Relaxed structures from a DFT study of Sn on As's site in GaAlAs2 (P-4m2)

They can include metastable forms and reference structures, such as a clean host or a free molecule. Learned potentials proposed many of the starting structures, and made any amorphous part.

A periodic cell (Al12As23Ga12Sn, charge -1), relaxed in DD-RSH-CAM:
48
Lattice="-4.0142 -8.0284 -5.6691 4.0142 -8.0284 5.6691 -8.0284 4.0142 5.6691" pbc="T T T"
Al -6.129 -6.024 -2.775
As -2.021 -12.019 -1.474
As -6.055 -8.048 -1.401
As -1.966 -8.033 -1.402
As -6.055 -3.996 -1.406
As -1.963 -3.996 -1.398
Ga -4.007 -8.022 -0.016
Ga 0.016 -8.026 0.031
Ga -8.046 -3.987 0.023
Ga -4.004 -4.005 -0.025
Ga 0.019 -4.012 0.036
Sn 0.001 -14.052 1.448
As -4.024 -10.034 1.414
As -0.019 -10.028 1.405
As -8.019 -6.013 1.433
As -3.994 -6.007 1.406
As 0.008 -6.021 1.441
As -3.978 -2.004 1.416
As 0.022 -2.014 1.413
As -7.974 -1.987 1.452
Al 1.969 -10.069 2.806
Al -6.019 -10.039 2.838
Al -2.015 -10.042 2.822
Al -10.036 -5.997 2.824
Al -5.992 -6.002 2.811
Al -2.002 -6.022 2.835
Al -5.969 -1.996 2.832
Al -1.976 -1.999 2.824
Al 1.995 -6.034 2.857
Al -9.937 -1.995 2.905
As -6.004 -12.072 4.2
As 2 -8.075 4.19
As -6.011 -8 4.193
As -2.011 -8.036 4.228
As -6.018 -4.006 4.233
As -2.006 -4.01 4.231
As -6.014 -0.001 4.247
Ga -8.035 -7.995 5.62
Ga 0.018 -8.036 5.644
Ga -4.024 -8.035 5.656
Ga -4.014 -4.019 5.668
Ga 0.011 -4.02 5.66
Ga -4.023 -0.021 5.706
As -4.044 -6.032 7.087
As -0.049 -6.039 7.077
As -4.03 -2.03 7.123
Al -2.029 -6.039 8.477
Ga -4.017 -4.052 11.288

A periodic cell (Al12As23Ga12Sn, net moment 1 μB), relaxed in DD-RSH-CAM:
48
Lattice="-4.0142 -8.0284 -5.6691 4.0142 -8.0284 5.6691 -8.0284 4.0142 5.6691" pbc="T T T"
Al -6.165 -6.041 -2.749
As -2.048 -12.025 -1.489
As -6.058 -8.055 -1.376
As -1.97 -8.04 -1.382
As -6.052 -4 -1.396
As -1.974 -3.984 -1.381
Ga -4.01 -8.018 -0.004
Ga -8.034 -3.992 0.039
Ga -4.013 -4.007 -0.009
Ga 0.017 -3.993 0.025
As -0.012 -10.084 1.417
As -4.01 -10.038 1.406
As -8.022 -6.016 1.438
As -3.995 -6.008 1.411
As -0.001 -6.024 1.43
As -3.986 -2.007 1.429
As 0.01 -1.958 1.435
Sn 0.002 -14.038 1.509
As -7.959 -1.984 1.451
Al -2.019 -10.056 2.828
Al -6.009 -10.036 2.811
Al -10.025 -5.98 2.829
Al -5.994 -5.992 2.807
Al -2.005 -6.024 2.836
Al 1.996 -6.028 2.827
Al -5.972 -1.997 2.85
Al -1.997 -1.994 2.844
Al -9.893 -2 2.927
As -5.981 -12.053 4.202
As 1.957 -8.058 4.187
As -5.98 -8.006 4.177
As -2.005 -8.04 4.224
As -6.009 -4.012 4.245
As -2.001 -4.015 4.231
As -6.017 0.009 4.258
Ga -8.027 -7.998 5.51
Ga -4.008 -8.036 5.66
Ga -0.008 -8.041 5.667
Ga -8.004 -4.033 5.691
Ga -4.004 -4.016 5.666
Ga 0.001 -4.021 5.667
Ga -4.029 -0.016 5.713
As -4.037 -6.029 7.081
As -0.061 -6.034 7.083
As -4.023 -2.028 7.113
Al -6.038 -6.063 8.473
Al -2.038 -6.04 8.482
Ga -4.025 -4.075 11.182

A periodic cell (Al12As23Ga12Sn, charge +1), relaxed in DD-RSH-CAM:
48
Lattice="-4.0142 -8.0284 -5.6691 4.0142 -8.0284 5.6691 -8.0284 4.0142 5.6691" pbc="T T T"
Al -6.247 -6.028 -2.785
As -2.054 -12.031 -1.47
As -6.013 -8.044 -1.428
As -1.971 -8.048 -1.387
As -6.016 -4.006 -1.43
As -1.97 -4.001 -1.389
Ga -8.026 -8.033 0.008
Ga -4.004 -8.012 0
Ga -8.018 -4.02 0.019
Ga -4 -4.03 -0.004
As -4.029 -10.029 1.416
As -8.003 -6.031 1.428
As -4.005 -6.021 1.427
As 0.005 -6.026 1.442
As -7.918 -2.003 1.422
As -3.979 -2.014 1.409
Sn 0.051 -14.047 1.482
As -0.02 -10.024 1.461
As 0.022 -2.017 1.451
Al 2 -10.069 2.827
Al -6.032 -10.029 2.821
Al -2.044 -10.027 2.835
Al -10.004 -5.988 2.825
Al -6.002 -6.007 2.832
Al -2.006 -6.02 2.834
Al -5.948 -2.012 2.84
Al -2 -2.013 2.829
Al -9.828 -2.011 2.918
As -5.998 -12.034 4.232
As -6.003 -8.029 4.234
As -2.022 -8.025 4.233
As 1.951 -8.039 4.2
As -6.006 -4.016 4.244
As -2.018 -4.015 4.228
As -6.006 -0.003 4.241
Ga -8.068 -7.867 5.542
Ga -4.005 -8.025 5.68
Ga -0.027 -8.046 5.661
Ga -7.997 -4.007 5.676
Ga -4.008 -4.017 5.668
Ga -0.027 -3.993 5.658
Ga -7.995 -0.012 5.679
As -4.043 -6.019 7.093
As -0.105 -6.016 7.054
As -4.013 -2.014 7.087
Al -2.061 -6.034 8.505
Al -6.011 -2.007 8.486
Ga -4.055 -4.167 11.207
